Relaxed structures from a DFT study of these cases:
- an O vacancy with added H and OH near the interface of HfO2/SiO2 on Si0.75Ge0.25(001) strained to Si
- an O vacancy near the interface of HfO2/SiO2 on Si0.75Ge0.25(001) strained to Si

They can include metastable forms and reference structures, such as a clean host or a free molecule. Learned potentials proposed many of the starting structures, and made any amorphous part.

A periodic cell (Ge22H6Hf33O130Si100, charge -2), relaxed in r2SCAN:
291
Lattice="10.8885 0 0 0 10.8885 0 1.0626 -0.3853 38.1647" pbc="T T T"
O 2.837 2.773 0.07
O 8.306 8.139 0.12
Si 4.042 3.872 0.239
Si 9.47 9.277 0.219
Si 1.593 1.755 0.343
Si 1.995 7.069 0.312
Si 4.067 9.394 0.303
Si 7.2 6.988 0.42
Si 7.496 1.809 0.511
Si 9.134 3.57 0.511
Si 0.238 8.143 1.51
Ge 2.821 0.062 1.556
Si 8.51 0.057 1.647
Si 5.667 2.782 1.618
Si 3.065 5.515 1.65
Ge 5.584 8.184 1.648
Ge 8.293 5.394 1.749
Ge 0.064 2.756 1.78
Si 4.29 1.381 2.949
Ge 1.553 4.218 3.012
Si 9.805 6.792 2.971
Si 1.512 9.524 2.984
Ge 7.017 9.62 2.988
Si 6.902 4.095 3.15
Si 4.329 6.809 3.127
Si 9.763 1.292 3.19
Si 5.604 0.048 4.379
Ge 2.929 2.737 4.364
Si 8.338 2.713 4.423
Si 0.191 5.513 4.441
Si 2.905 8.203 4.373
Ge 8.402 8.159 4.354
Si 0.254 -0.046 4.474
Si 5.638 5.479 4.521
Si 1.582 1.368 5.807
Si 6.968 1.372 5.758
Si 4.252 4.107 5.794
Si 9.724 4.097 5.78
Si 7.035 6.832 5.825
Si 1.556 6.858 5.761
Si 9.738 9.52 5.783
Si 4.277 9.554 5.772
Ge 8.347 0.005 7.133
Si 0.199 2.731 7.145
Ge 5.601 2.715 7.144
Si 5.652 8.195 7.149
Si 2.96 0.049 7.159
Ge 2.894 5.481 7.157
Si 8.404 5.478 7.16
Ge 11.06 8.148 7.172
Si 9.732 1.373 8.517
Si 1.526 4.1 8.543
Ge 6.993 4.125 8.529
Si 4.317 6.818 8.525
Ge 1.562 9.576 8.537
Si 4.285 1.367 8.589
Si 9.714 6.796 8.597
Si 6.995 9.534 8.557
Si 5.678 0.022 9.927
Si 11.023 0.007 9.897
Ge 8.359 2.706 9.929
Si 2.936 2.789 9.888
Si 11.079 5.443 9.936
Si 5.617 5.467 9.92
Ge 2.97 8.177 9.922
Si 8.355 8.187 9.929
Si 1.539 1.393 11.128
Si 4.3 4.112 11.34
Si 9.691 4.114 11.289
Si 1.567 6.81 11.283
Si 6.969 6.822 11.261
Si 9.69 9.548 11.341
Si 4.356 9.554 11.287
Si 7.005 1.342 11.369
Ge 2.932 0.091 12.506
Ge 11.038 2.648 12.541
Si 11.108 8.168 12.634
Si 5.652 2.721 12.723
Si 2.96 5.534 12.668
Ge 8.307 5.479 12.679
Ge 5.655 8.156 12.724
Si 8.324 -0.021 12.775
Ge 1.549 4.084 13.861
Si 1.614 9.584 13.891
Si 4.282 1.329 14.047
Si 9.741 6.848 14.024
Si 9.764 1.303 14.069
Si 6.965 4.085 14.138
Si 4.204 6.895 14.175
Ge 6.997 9.491 14.29
Si 2.649 2.522 15.194
Si 10.894 5.216 15.204
Si 0.542 0.179 15.333
Si 8.703 2.965 15.298
Si 3.254 8.768 15.341
Si 5.77 5.692 15.432
H 9.724 9.496 15.37
Si 5.047 10.41 15.363
Si 8.761 8.364 15.504
O 1.567 1.409 15.689
O 9.799 4.105 15.791
O 7.019 6.697 15.918
H 0.768 5.824 16.317
O 8.167 2.193 16.647
O 3.071 3.29 16.572
H 5.307 -0.055 16.772
O 2.509 8.649 16.843
O 11.313 10.371 16.832
O 5.083 5.355 16.888
H 7.02 6.891 16.862
O 8.856 8.021 17.154
Si 1.337 9.368 17.725
Si 2.587 3.321 18.11
O 6.465 3.508 18.072
Si 7.863 2.688 18.151
O 1.067 3.925 18.239
O 10.06 5.892 18.179
Si 5.291 4.594 18.29
Si 9.809 7.485 18.358
O 11.237 8.243 18.356
O 2.678 1.831 18.71
O 9.222 3.451 18.651
O 3.814 4.149 18.818
Si 10.509 4.46 18.811
O 2.033 10.178 18.949
O 7.474 1.46 19.106
O 5.934 5.543 19.445
Si 2.108 0.717 19.719
O 9.028 7.718 19.794
O 0.6 1.233 20.073
O 6.685 10.039 20.133
Si 7.554 0.513 20.402
O 10.731 4.695 20.386
O 9.153 0.226 20.579
Si 6.388 5.166 20.963
O 2.979 0.598 21.067
Si 10.402 1.004 21.219
O 7.833 4.509 21.229
Si 9.211 7.967 21.388
Hf 6.004 8.784 21.478
O 5.286 4.14 21.603
O 6.391 6.639 21.661
O 10.382 8.927 21.75
O 7.109 1.179 21.795
O 3.262 5.738 21.845
Hf 9.721 4.437 21.997
O 4.146 8.212 22.012
O 10.035 2.392 22.052
O 9.331 6.555 22.239
O 7.87 8.545 22.212
O 1.553 7.673 22.322
O 2.853 3.133 22.35
Si 3.898 4.348 22.376
O 11.028 0.253 22.513
Si 3.022 7.174 22.535
O 5.426 10.247 22.734
Hf 3.173 1.036 22.996
O 11.289 4.789 23.312
Hf 0.701 9.219 23.293
O 2.59 9.939 23.444
Hf 7.586 6.625 23.493
Hf 6.615 0.831 23.694
O 4.962 1.959 23.718
O 1.572 1.798 23.902
O 3.854 4.578 24.035
O 6.464 5.004 23.986
Hf 10.433 1.524 24.128
O 8.854 4.854 24.114
O 8.413 1.984 24.159
O 3.356 7.202 24.208
O 5.885 7.611 24.185
Hf 1.851 3.803 24.35
Hf 4.439 9.2 24.297
O 11.459 7.817 24.825
Hf 10.432 6.017 24.895
O 8.73 7.446 24.944
O 10.639 10.588 24.908
O 6.208 10.139 25.066
O 3.714 0.339 25.19
Hf 7.488 3.594 25.175
Hf 5.041 5.93 25.153
O 10.987 3.066 25.428
O 1.381 5.477 25.627
O 6.585 1.67 25.707
Hf 4.52 2.206 25.836
O 2.69 3.016 26.098
O 5.586 4.024 26.117
Hf 2.15 7.315 26.182
O 3.713 8.763 26.197
O 6.693 6.287 26.484
O 3.755 6.026 26.678
O 8.586 9.777 26.687
O 9.794 5.998 26.771
Hf 6.77 -0.239 26.93
Hf 8.292 7.603 26.94
O 1.445 0.772 27.025
O 1.273 9.117 27.033
Hf 10.505 10.411 26.958
O 7.994 3.763 27.064
Hf 3.027 10.484 27.053
O 9.917 1.449 27.201
Hf 0.931 2.711 27.325
O 4.718 0.89 27.503
O 6.509 8.799 27.729
Hf 6.501 4.921 28.047
O 1.931 6.899 28.237
O 9.971 7.958 28.174
O 7.269 1.135 28.362
O 10.379 3.917 28.369
Hf 8.865 2.497 28.533
O 2.218 3.802 28.498
O 4.877 3.721 28.658
Hf 3.383 5.467 28.664
O 8.02 6.177 28.705
Hf 9.951 5.86 28.902
O 5.221 6.403 29.012
O 2.758 9.722 29.028
O 10.61 10.335 29.046
Hf 0.831 8.515 29.139
Hf 5.581 1.891 29.328
O 0.914 1.87 29.52
Hf 5.764 8.331 29.549
O 7.286 3.476 29.555
O 5.403 10.484 29.812
O 3.717 1.508 30.04
O 11.052 6.945 30.277
O 9.266 1.885 30.435
Hf 2.35 2.972 30.363
O 7.377 8.204 30.537
O 2.891 5.126 30.552
Hf 10.889 0.494 30.748
Hf 3.601 10.364 30.672
O 9.525 4.665 30.903
O 4.396 8.473 31.053
O 0.911 9.363 31.055
O 5.839 2.51 31.389
Hf 7.911 3.243 31.544
O 1.943 0.858 31.76
O 1.044 3.686 31.818
Si 10.563 4.5 32.12
Si 7.701 8.406 32.104
O 3.493 3.381 32.232
O 7.064 4.932 32.229
Hf 11.154 7.87 32.305
O 9.869 0.1 32.442
O 2.379 7.214 32.425
O 9.161 7.846 32.373
O 7.451 9.955 32.475
Hf 2.498 5.183 32.621
Si 4.828 2.603 32.669
O 7.791 1.709 32.786
O 11.222 5.812 32.783
O 6.491 7.593 32.921
O 3.205 9.839 32.863
O 4.258 1.118 33.037
Si 8.395 0.252 33.084
Si 2.744 0.478 33.148
O 4.715 5.945 33.098
Hf 4.042 7.952 33.12
O 9.746 3.584 33.222
Si 6.365 5.938 33.249
O 5.432 3.32 34.005
O 11.181 8.724 34.096
O 1.917 0.783 34.463
O 2.434 5.191 34.583
O 8.249 0.067 34.707
O 7.176 5.834 34.661
Si 9.967 3.432 34.885
O 3.405 7.604 34.977
O 11.496 2.882 35.213
O 8.774 2.503 35.417
O 9.626 4.912 35.423
O 9.246 7.466 35.396
O 3.476 2.544 35.475
Si 5.103 2.8 35.537
Si 10.744 8.136 35.529
Si 1.946 1.96 35.593
Si 8.476 6.058 35.626
Si 2.429 6.441 35.608
Si 7.792 1.236 35.726
O 6.18 1.563 35.663
O 11.807 6.967 35.871
O 5.436 3.791 36.787
O 10.808 9.205 36.778
O 1.854 1.265 37.049
O 2.833 5.869 37.075
O 7.859 5.982 37.122
O 8.112 0.769 37.225
H 5.784 9.58 37.259
H 10.687 3.618 37.352
O 4.015 7.914 37.975

A periodic cell (Ge22H6Hf33O130Si100), relaxed in r2SCAN:
291
Lattice="10.8885 0 0 0 10.8885 0 1.0626 -0.3853 38.1647" pbc="T T T"
O 2.847 2.769 0.073
O 8.316 8.139 0.122
Si 4.052 3.868 0.22
Si 9.48 9.276 0.199
Si 1.598 1.753 0.325
Si 2.002 7.063 0.291
Si 4.075 9.392 0.272
Si 7.21 6.985 0.4
Si 7.508 1.807 0.483
Si 9.149 3.576 0.48
Ge 2.833 0.06 1.534
Si 0.249 8.144 1.494
Si 8.519 0.057 1.631
Si 5.682 2.779 1.601
Si 3.074 5.511 1.633
Ge 5.593 8.186 1.625
Ge 8.31 5.394 1.728
Ge 0.072 2.76 1.76
Si 4.301 1.379 2.93
Ge 1.563 4.216 2.992
Si 9.815 6.795 2.955
Si 1.526 9.526 2.962
Ge 7.025 9.619 2.963
Si 6.921 4.094 3.126
Si 4.34 6.81 3.102
Si 9.771 1.297 3.168
Ge 2.939 2.741 4.348
Ge 8.409 8.165 4.34
Si 5.62 0.046 4.366
Si 8.351 2.717 4.419
Si 0.208 5.513 4.428
Si 2.917 8.204 4.361
Si 0.265 -0.042 4.459
Si 5.654 5.474 4.502
Si 6.982 1.372 5.747
Si 1.574 6.858 5.748
Si 1.595 1.371 5.79
Si 4.266 4.108 5.778
Si 9.74 4.099 5.769
Si 7.044 6.832 5.806
Si 9.749 9.524 5.767
Si 4.291 9.551 5.758
Ge 8.365 0.01 7.128
Si 0.218 2.735 7.145
Ge 5.618 2.719 7.139
Si 5.664 8.194 7.15
Si 2.972 0.048 7.152
Ge 2.914 5.485 7.153
Si 8.408 5.476 7.153
Ge 11.078 8.153 7.163
Si 9.748 1.377 8.518
Si 1.552 4.103 8.534
Ge 7.006 4.123 8.532
Si 4.327 6.823 8.536
Si 7.016 9.534 8.542
Ge 1.58 9.575 8.533
Si 4.296 1.37 8.578
Si 9.72 6.801 8.577
Si 5.694 0.015 9.913
Si 11.049 0.009 9.905
Ge 8.369 2.706 9.94
Si 2.955 2.795 9.895
Si 11.085 5.442 9.916
Si 5.638 5.468 9.939
Ge 2.975 8.182 9.945
Si 8.37 8.191 9.928
Si 1.563 1.399 11.135
Si 9.714 4.116 11.282
Si 1.543 6.807 11.275
Si 6.999 6.835 11.272
Si 9.704 9.55 11.343
Si 4.389 9.558 11.292
Si 7.007 1.33 11.363
Si 4.314 4.112 11.354
Ge 2.98 0.114 12.509
Ge 11.063 2.661 12.553
Si 5.692 2.714 12.736
Si 2.94 5.547 12.655
Ge 8.358 5.501 12.682
Si 11.113 8.184 12.659
Si 8.343 -0.017 12.785
Ge 5.707 8.179 12.754
Ge 1.575 4.073 13.888
Si 1.663 9.589 13.862
Si 4.306 1.339 14.081
Si 9.771 1.315 14.072
Si 7.032 4.104 14.108
Si 4.211 6.911 14.13
Si 9.777 6.86 14.075
Ge 7.057 9.526 14.347
H 4.298 4.11 14.963
Si 2.652 2.505 15.25
Si 10.93 5.208 15.238
Si 0.557 0.16 15.291
Si 8.716 2.976 15.323
Si 5.282 5.189 15.255
Si 3.273 8.759 15.345
Si 5.068 10.411 15.393
Si 8.344 7.896 15.643
O 1.577 1.359 15.725
O 9.826 4.102 15.811
O 7.194 6.744 15.944
H 0.805 5.816 16.35
O 3.003 3.254 16.649
O 8.134 2.227 16.657
O 11.211 10.227 16.702
H 5.3 -0.06 16.807
H 6.792 6.752 16.82
O 2.498 8.637 16.822
O 5.197 5.439 16.896
O 8.969 8.17 17.149
Si 1.311 9.365 17.68
O 6.387 3.479 18.104
Si 7.818 2.713 18.166
Si 2.544 3.391 18.18
O 10.02 5.944 18.162
O 1.016 3.975 18.264
Si 5.28 4.641 18.295
Si 9.825 7.539 18.385
O 11.272 8.26 18.422
O 9.16 3.514 18.653
O 3.774 4.279 18.805
Si 10.453 4.513 18.816
O 2.009 10.287 18.814
O 2.672 1.948 18.864
O 7.483 1.465 19.114
O 5.954 5.572 19.444
Si 2.052 0.743 19.719
O 9.016 7.765 19.802
O 11.415 1.21 20.052
O 6.634 10.065 20.15
Si 7.507 0.537 20.422
O 10.68 4.753 20.388
O 9.091 0.224 20.658
Si 6.372 5.184 20.969
O 2.892 0.53 21.077
Si 10.366 1.005 21.237
O 7.809 4.521 21.255
Si 9.186 7.993 21.403
Hf 5.977 8.796 21.488
O 5.259 4.155 21.584
O 6.366 6.657 21.669
O 7.026 1.223 21.797
O 3.227 5.748 21.832
O 10.355 8.95 21.776
Hf 9.696 4.451 22.004
O 4.127 8.221 22.046
O 10.021 2.406 22.062
O 9.303 6.575 22.243
O 7.84 8.568 22.223
O 2.837 3.127 22.335
O 1.529 7.686 22.331
Si 3.869 4.355 22.354
O 11.031 0.273 22.523
Si 2.994 7.176 22.541
O 5.368 10.275 22.747
Hf 3.133 1.019 22.975
O 11.277 4.803 23.312
Hf 0.68 9.226 23.31
Hf 7.569 6.63 23.496
O 2.571 9.938 23.478
Hf 6.561 0.848 23.695
O 4.889 1.957 23.756
O 1.575 1.804 23.912
O 3.826 4.592 24.012
O 6.455 5.001 23.977
Hf 10.42 1.531 24.134
O 8.845 4.857 24.116
O 8.393 1.975 24.161
O 3.335 7.198 24.215
O 5.866 7.61 24.2
Hf 1.833 3.82 24.341
Hf 4.426 9.185 24.3
O 11.446 7.818 24.839
Hf 10.417 6.021 24.902
O 10.62 10.592 24.908
O 8.717 7.443 24.951
Hf 5.026 5.914 25.145
O 6.21 10.142 25.054
O 3.706 0.331 25.225
Hf 7.488 3.599 25.174
O 10.984 3.07 25.427
O 1.369 5.471 25.633
O 6.57 1.664 25.71
Hf 4.532 2.192 25.893
O 2.705 3.002 26.065
O 5.576 4.005 26.09
Hf 2.146 7.306 26.179
O 3.706 8.763 26.201
O 6.688 6.262 26.482
O 3.749 6.012 26.671
O 8.59 9.758 26.688
O 9.776 5.983 26.773
Hf 6.806 -0.255 26.92
Hf 8.286 7.576 26.947
O 1.443 0.765 27.014
O 1.271 9.11 27.036
Hf 10.508 10.407 26.96
O 7.985 3.747 27.065
Hf 3.007 10.464 27.073
O 9.911 1.441 27.194
Hf 0.927 2.704 27.323
O 4.683 0.875 27.517
O 6.481 8.803 27.717
Hf 6.499 4.905 28.051
O 1.936 6.892 28.237
O 9.964 7.935 28.181
O 7.257 1.121 28.352
O 10.378 3.903 28.364
Hf 8.865 2.485 28.539
O 2.23 3.779 28.482
O 4.895 3.652 28.607
Hf 3.369 5.458 28.656
O 8.01 6.164 28.709
Hf 9.942 5.843 28.914
O 5.214 6.374 29.009
O 2.759 9.711 29.032
O 10.606 10.322 29.041
Hf 0.823 8.5 29.143
Hf 5.589 1.868 29.365
O 0.912 1.856 29.507
Hf 5.756 8.314 29.549
O 7.288 3.459 29.562
O 5.403 10.472 29.821
O 3.719 1.495 30.054
O 11.057 6.924 30.275
O 9.267 1.871 30.433
Hf 2.346 2.955 30.362
O 2.899 5.097 30.542
O 7.373 8.19 30.525
Hf 10.889 0.479 30.749
Hf 3.601 10.351 30.682
O 9.525 4.658 30.892
O 4.391 8.455 31.046
O 0.905 9.349 31.05
O 5.838 2.496 31.395
Hf 7.917 3.232 31.554
O 1.937 0.845 31.759
O 1.041 3.676 31.809
Si 10.562 4.492 32.111
Si 7.698 8.392 32.095
O 3.487 3.364 32.233
O 7.061 4.919 32.224
Hf 11.151 7.855 32.303
O 9.868 0.083 32.437
O 2.38 7.198 32.416
O 9.159 7.83 32.363
O 7.449 9.94 32.464
Hf 2.499 5.17 32.618
Si 4.821 2.588 32.671
O 7.789 1.693 32.784
O 11.22 5.8 32.781
O 6.485 7.579 32.909
O 3.201 9.824 32.857
O 4.253 1.101 33.037
Si 8.393 0.234 33.077
Si 2.739 0.462 33.147
O 4.711 5.929 33.095
Hf 4.041 7.937 33.117
O 9.738 3.573 33.206
Si 6.36 5.925 33.242
O 5.432 3.308 34.001
O 11.188 8.713 34.089
O 1.914 0.768 34.464
O 2.425 5.176 34.578
O 8.245 0.049 34.7
O 7.173 5.826 34.654
Si 9.963 3.421 34.869
O 3.402 7.59 34.972
O 11.493 2.873 35.201
O 8.772 2.492 35.408
O 9.625 4.901 35.409
O 9.248 7.458 35.391
O 3.475 2.535 35.474
Si 5.102 2.788 35.529
Si 10.746 8.127 35.52
Si 1.943 1.954 35.581
Si 8.478 6.049 35.609
Si 2.425 6.428 35.599
Si 7.79 1.225 35.709
O 6.178 1.552 35.663
O 11.806 6.959 35.878
O 5.44 3.786 36.775
O 10.81 9.204 36.765
O 1.85 1.266 37.044
O 2.837 5.855 37.066
O 7.867 5.973 37.111
O 8.117 0.76 37.211
H 5.79 9.578 37.229
H 10.71 3.628 37.327
O 4.024 7.908 37.962

A periodic cell (Ge22H6Hf33O130Si100, charge +2), relaxed in r2SCAN:
291
Lattice="10.8885 0 0 0 10.8885 0 1.0626 -0.3853 38.1647" pbc="T T T"
O 2.844 2.775 0.123
Si 4.05 3.873 0.197
O 8.318 8.144 0.17
Si 9.481 9.28 0.172
Si 4.078 9.401 0.25
Si 1.59 1.76 0.304
Si 2.003 7.058 0.257
Si 7.507 1.809 0.45
Si 7.212 6.982 0.376
Si 9.152 3.582 0.453
Ge 2.831 0.061 1.539
Si 0.255 8.147 1.487
Si 8.517 0.065 1.625
Si 5.687 2.784 1.597
Si 3.069 5.515 1.633
Ge 5.592 8.19 1.625
Ge 8.311 5.386 1.732
Ge 0.06 2.765 1.767
Si 4.3 1.385 2.91
Si 9.816 6.797 2.929
Ge 7.022 9.625 2.943
Ge 1.558 4.22 2.972
Si 1.519 9.528 2.956
Si 6.916 4.096 3.124
Si 4.333 6.816 3.094
Si 9.76 1.302 3.167
Ge 8.407 8.166 4.343
Si 5.612 0.049 4.373
Ge 2.934 2.742 4.358
Si 8.341 2.721 4.431
Si 0.192 5.508 4.434
Si 2.909 8.207 4.367
Si 0.257 -0.038 4.464
Si 5.647 5.48 4.507
Si 6.973 1.37 5.745
Si 1.563 6.854 5.739
Si 1.585 1.374 5.79
Si 4.259 4.111 5.773
Si 9.729 4.1 5.773
Si 7.041 6.837 5.803
Si 9.74 9.525 5.762
Si 4.283 9.555 5.755
Ge 8.349 0.002 7.149
Si 2.962 0.048 7.164
Si 0.208 2.737 7.159
Ge 5.607 2.719 7.157
Ge 2.897 5.479 7.171
Si 8.403 5.48 7.169
Si 5.66 8.201 7.158
Ge 11.063 8.15 7.177
Si 9.733 1.376 8.516
Ge 6.997 4.127 8.53
Si 4.32 6.824 8.523
Ge 1.564 9.575 8.528
Si 4.284 1.37 8.588
Si 1.533 4.102 8.552
Si 9.714 6.802 8.595
Si 6.998 9.534 8.565
Si 5.679 0.027 9.949
Si 11.026 0.003 9.923
Si 2.936 2.788 9.916
Ge 2.963 8.181 9.947
Ge 8.356 2.707 9.962
Si 11.083 5.448 9.958
Si 5.622 5.467 9.951
Si 8.355 8.185 9.954
Si 1.541 1.39 11.143
Si 9.689 4.122 11.299
Si 1.566 6.813 11.3
Si 6.974 6.825 11.281
Si 4.356 9.554 11.294
Si 7 1.346 11.392
Si 4.3 4.11 11.36
Si 9.689 9.545 11.359
Ge 2.927 0.089 12.553
Ge 11.042 2.65 12.583
Si 2.957 5.535 12.699
Ge 8.3 5.472 12.731
Si 11.102 8.162 12.672
Si 8.316 -0.025 12.807
Si 5.654 2.727 12.768
Ge 5.658 8.164 12.76
Ge 1.543 4.095 13.886
Si 1.611 9.575 13.912
Si 4.281 1.331 14.079
Si 9.759 1.299 14.085
Si 9.734 6.846 14.058
Si 6.961 4.086 14.185
Si 4.204 6.9 14.192
Ge 6.989 9.497 14.324
Si 2.638 2.531 15.239
Si 10.899 5.221 15.259
Si 0.535 0.169 15.373
Si 8.702 2.949 15.354
Si 3.245 8.766 15.386
H 9.707 9.504 15.366
Si 5.049 10.422 15.415
Si 5.763 5.707 15.49
Si 8.756 8.367 15.55
O 1.554 1.406 15.679
O 9.803 4.096 15.787
O 7.005 6.724 15.945
H 0.786 5.832 16.356
O 3.055 3.308 16.588
O 8.176 2.163 16.674
H 5.319 -0.044 16.817
O 11.309 10.346 16.84
O 5.041 5.376 16.906
H 7.075 6.857 16.899
O 2.497 8.636 16.857
O 8.856 8.026 17.17
Si 1.329 9.352 17.767
O 6.467 3.537 17.994
Si 2.574 3.327 18.144
Si 7.846 2.697 18.181
O 1.055 3.934 18.233
O 10.042 5.885 18.157
Si 5.286 4.597 18.311
Si 9.8 7.471 18.394
O 11.231 8.223 18.363
O 9.215 3.454 18.645
O 2.664 1.822 18.692
O 3.814 4.142 18.832
Si 10.499 4.465 18.831
O 2.035 10.177 18.952
O 7.411 1.497 19.135
O 5.95 5.542 19.439
Si 2.098 0.721 19.728
O 9.009 7.713 19.802
O 0.59 1.234 20.06
O 6.668 10.054 20.141
Si 7.53 0.529 20.422
O 10.731 4.719 20.39
O 9.134 0.259 20.559
Si 6.396 5.181 20.972
O 2.981 0.595 21.058
Si 10.39 1.016 21.215
O 7.839 4.518 21.216
Si 9.205 7.982 21.401
Hf 6 8.803 21.5
O 5.289 4.151 21.591
O 6.398 6.66 21.651
O 10.385 8.944 21.72
O 7.093 1.188 21.817
O 3.26 5.75 21.817
O 10.032 2.406 22.045
Hf 9.715 4.448 22.009
O 4.147 8.224 22.019
O 9.328 6.57 22.243
O 7.871 8.57 22.224
O 2.861 3.135 22.337
O 1.551 7.684 22.306
Si 3.895 4.361 22.357
O 11.022 0.263 22.502
Si 3.018 7.178 22.523
O 5.381 10.285 22.747
Hf 3.169 1.032 22.981
O 11.296 4.804 23.302
Hf 0.696 9.221 23.282
O 2.583 9.946 23.449
Hf 7.588 6.639 23.498
Hf 6.585 0.843 23.712
O 4.92 1.967 23.76
O 1.586 1.803 23.889
O 3.844 4.603 24.011
O 6.474 5.01 23.97
Hf 10.435 1.527 24.121
O 8.863 4.854 24.102
O 8.41 1.981 24.162
O 3.352 7.207 24.199
O 5.882 7.62 24.179
Hf 1.851 3.819 24.331
Hf 4.434 9.191 24.293
O 11.464 7.816 24.815
Hf 10.435 6.021 24.893
O 8.737 7.444 24.947
O 10.637 10.59 24.894
Hf 5.043 5.924 25.136
O 6.221 10.139 25.057
O 3.718 0.336 25.21
Hf 7.505 3.602 25.168
O 11 3.069 25.414
O 1.385 5.471 25.624
O 6.59 1.662 25.718
Hf 4.551 2.2 25.896
O 2.72 3 26.054
O 5.592 4.01 26.081
Hf 2.156 7.309 26.164
O 3.717 8.766 26.19
O 6.702 6.265 26.473
O 3.763 6.018 26.662
O 8.603 9.756 26.681
O 9.791 5.98 26.765
Hf 6.82 -0.261 26.922
Hf 8.299 7.577 26.941
Hf 10.52 10.409 26.944
O 1.453 0.767 27.006
O 1.279 9.109 27.023
O 7.997 3.746 27.062
Hf 3.018 10.467 27.059
O 9.923 1.443 27.184
Hf 0.935 2.705 27.306
O 4.691 0.873 27.513
O 6.5 8.794 27.714
Hf 6.507 4.904 28.041
O 1.937 6.886 28.225
O 9.975 7.929 28.177
O 7.268 1.114 28.356
O 10.389 3.899 28.362
Hf 8.874 2.482 28.528
O 2.24 3.774 28.474
O 4.903 3.641 28.591
Hf 3.373 5.458 28.638
O 8.021 6.157 28.702
Hf 9.953 5.841 28.9
O 5.22 6.367 29.003
O 2.767 9.703 29.016
O 10.616 10.32 29.03
Hf 0.833 8.499 29.126
Hf 5.596 1.863 29.352
O 0.92 1.851 29.507
Hf 5.767 8.305 29.539
O 7.292 3.454 29.556
O 5.403 10.456 29.809
O 3.73 1.487 30.059
Hf 2.355 2.949 30.349
O 11.063 6.927 30.276
O 9.27 1.867 30.432
O 2.905 5.099 30.533
O 7.383 8.185 30.523
Hf 10.894 0.476 30.734
Hf 3.602 10.34 30.665
O 9.528 4.65 30.894
O 4.399 8.446 31.045
O 0.925 9.349 31.039
O 5.851 2.483 31.393
Hf 7.924 3.225 31.536
O 1.945 0.843 31.761
O 1.053 3.677 31.803
Si 10.573 4.49 32.103
Si 7.705 8.394 32.089
O 3.497 3.366 32.226
O 7.072 4.911 32.227
Hf 11.155 7.851 32.271
O 9.878 0.075 32.433
O 2.385 7.199 32.416
O 9.164 7.837 32.376
O 7.449 9.943 32.461
Hf 2.506 5.171 32.592
Si 4.828 2.586 32.658
O 7.806 1.7 32.803
O 11.225 5.799 32.779
O 6.493 7.579 32.909
O 3.218 9.825 32.859
Si 8.403 0.232 33.063
Si 2.75 0.461 33.14
O 4.259 1.114 33.068
O 4.717 5.927 33.093
Hf 4.052 7.938 33.094
O 9.758 3.57 33.212
Si 6.366 5.925 33.228
O 5.436 3.313 33.996
O 11.21 8.7 34.082
O 1.925 0.766 34.465
O 2.422 5.166 34.57
O 8.258 0.042 34.696
O 7.177 5.826 34.652
Si 9.973 3.42 34.858
O 3.415 7.589 34.976
O 11.498 2.875 35.224
O 8.792 2.491 35.433
O 9.633 4.894 35.424
O 9.26 7.455 35.412
O 3.483 2.534 35.509
Si 5.108 2.787 35.506
Si 10.764 8.116 35.498
Si 1.948 1.957 35.564
Si 8.486 6.044 35.586
Si 2.435 6.426 35.569
Si 7.799 1.225 35.684
O 6.188 1.56 35.675
O 11.825 6.966 35.911
O 5.439 3.783 36.774
O 10.806 9.203 36.758
O 1.846 1.272 37.045
O 2.852 5.844 37.053
O 7.873 5.972 37.105
O 8.11 0.75 37.204
H 5.792 9.593 37.214
H 10.748 3.667 37.329
O 4.029 7.911 37.974
